Relaxed crystal structures

Lu2Hf2O7 (Fd-3m), relaxed in r2SCAN:
{"group": "Fd-3m", "origin": 2, "cell": {"a": 10.363}, "sites": [["Lu", "16c", 0, 0, 0], ["Hf", "16d", 0.5, 0.5, 0.5], ["O", "8a", 0.125, 0.125, 0.125], ["O", "48f", 0.409, 0.125, 0.125]]}

Lu2Hf2O7 (C2/m), relaxed in r2SCAN:
{"group": "C2/m", "cell": {"a": 10.363, "b": 7.208, "c": 8.885, "beta": 125.39}, "sites": [["Lu", "8j", 0.1078, 0.2366, 0.7489], ["Hf", "2a", 0, 0, 0], ["Hf", "2b", 0, 0.5, 0], ["Hf", "4i", 0.2641, 0, 0.5326], ["O", "4i", 0.0471, 0, 0.2725], ["O", "4i", 0.2513, 0, 0.7562], ["O", "4i", 0.4855, 0, 0.2226], ["O", "8j", 0.1387, 0.2186, 0.0302], ["O", "8j", 0.1425, 0.2854, 0.5271]]}

Lu2Hf2O7 (P-1), no spin, relaxed in r2SCAN:
{"group": "P-1", "cell": {"a": 6.184, "b": 6.356, "c": 7.314, "alpha": 106.77, "beta": 90.2, "gamma": 98}, "sites": [["Hf", "2i", 0.3788, 0.2281, 0.0741], ["Lu", "2i", 0.1538, 0.7404, 0.1829], ["Lu", "2i", 0.8907, 0.2796, 0.3161], ["Hf", "2i", 0.6171, 0.7597, 0.4617], ["O", "2i", 0.1781, 0.1031, 0.28], ["O", "2i", 0.5069, 0.7041, 0.1717], ["O", "2i", 0.9187, 0.639, 0.3851], ["O", "2i", 0.699, 0.1051, 0.056], ["O", "2i", 0.6882, 0.1077, 0.4886], ["O", "2i", 0.8945, 0.6385, 0.9391], ["O", "2i", 0.4745, 0.6086, 0.6626]]}

Lu2Hf2O7 (P1), no spin, relaxed in r2SCAN:
{"group": "P1", "cell": {"a": 6.154, "b": 6.354, "c": 7.33, "alpha": 106.58, "beta": 90.13, "gamma": 98.37}, "sites": [["Hf", "1a", 0.3788, 0.2281, 0.0741], ["Lu", "1a", 0.611, 0.7529, 0.9239], ["Lu", "1a", 0.1415, 0.7359, 0.1772], ["Lu", "1a", 0.8421, 0.2537, 0.8184], ["Lu", "1a", 0.8827, 0.2751, 0.3106], ["Hf", "1a", 0.104, 0.7183, 0.6858], ["Hf", "1a", 0.6094, 0.7588, 0.4631], ["Hf", "1a", 0.3783, 0.244, 0.5391], ["O", "1a", 0.1767, 0.0997, 0.2827], ["O", "1a", 0.8371, 0.8889, 0.7125], ["O", "1a", 0.4873, 0.7044, 0.1885], ["O", "1a", 0.494, 0.3195, 0.8342], ["O", "1a", 0.9199, 0.6372, 0.3896], ["O", "1a", 0.0705, 0.3729, 0.6097], ["O", "1a", 0.6913, 0.1099, 0.0497], ["O", "1a", 0.2805, 0.899, 0.9337], ["O", "1a", 0.6798, 0.1041, 0.4934], ["O", "1a", 0.2961, 0.9073, 0.538], ["O", "1a", 0.9133, 0.6282, 0.9218], ["O", "1a", 0.1, 0.3578, 0.0645], ["O", "1a", 0.4449, 0.6102, 0.6488], ["O", "1a", 0.5311, 0.3845, 0.3377]]}

Lu2Hf2O7 (P1), relaxed in r2SCAN:
{"group": "P1", "cell": {"a": 6.154, "b": 6.353, "c": 7.331, "alpha": 106.58, "beta": 90.13, "gamma": 98.38}, "sites": [["Hf", "1a", 0.3788, 0.2281, 0.0741], ["Lu", "1a", 0.6109, 0.7527, 0.9238], ["Lu", "1a", 0.1414, 0.7358, 0.1772], ["Lu", "1a", 0.842, 0.2536, 0.8184], ["Lu", "1a", 0.8827, 0.275, 0.3106], ["Hf", "1a", 0.1039, 0.7182, 0.6858], ["Hf", "1a", 0.6094, 0.7587, 0.4631], ["Hf", "1a", 0.3782, 0.2439, 0.5391], ["O", "1a", 0.1767, 0.0997, 0.2828], ["O", "1a", 0.837, 0.8887, 0.7125], ["O", "1a", 0.4872, 0.7043, 0.1886], ["O", "1a", 0.4941, 0.3197, 0.8343], ["O", "1a", 0.9199, 0.6372, 0.3896], ["O", "1a", 0.0704, 0.3728, 0.6097], ["O", "1a", 0.6913, 0.1098, 0.0497], ["O", "1a", 0.2805, 0.8989, 0.9337], ["O", "1a", 0.6798, 0.104, 0.4933], ["O", "1a", 0.2961, 0.9074, 0.5383], ["O", "1a", 0.9132, 0.6281, 0.9218], ["O", "1a", 0.1, 0.3577, 0.0645], ["O", "1a", 0.4448, 0.61, 0.6488], ["O", "1a", 0.5312, 0.3844, 0.3377]]}

Lu2Hf2O7 (Ama2), relaxed in r2SCAN:
{"group": "Ama2", "cell": {"a": 7.255, "b": 10.265, "c": 7.402}, "sites": [["Lu", "4a", 0, 0, 0], ["Lu", "4b", 0.25, 0.2318, 0.2941], ["Hf", "4a", 0, 0, 0.5267], ["Hf", "4b", 0.25, 0.237, 0.7541], ["O", "4b", 0.25, 0.092, 0.5318], ["O", "4b", 0.25, 0.1365, 0.0157], ["O", "4b", 0.25, 0.3587, 0.5319], ["O", "8c", 0.0242, 0.3722, 0.2453], ["O", "8c", 0.0488, 0.3686, 0.8283]]}
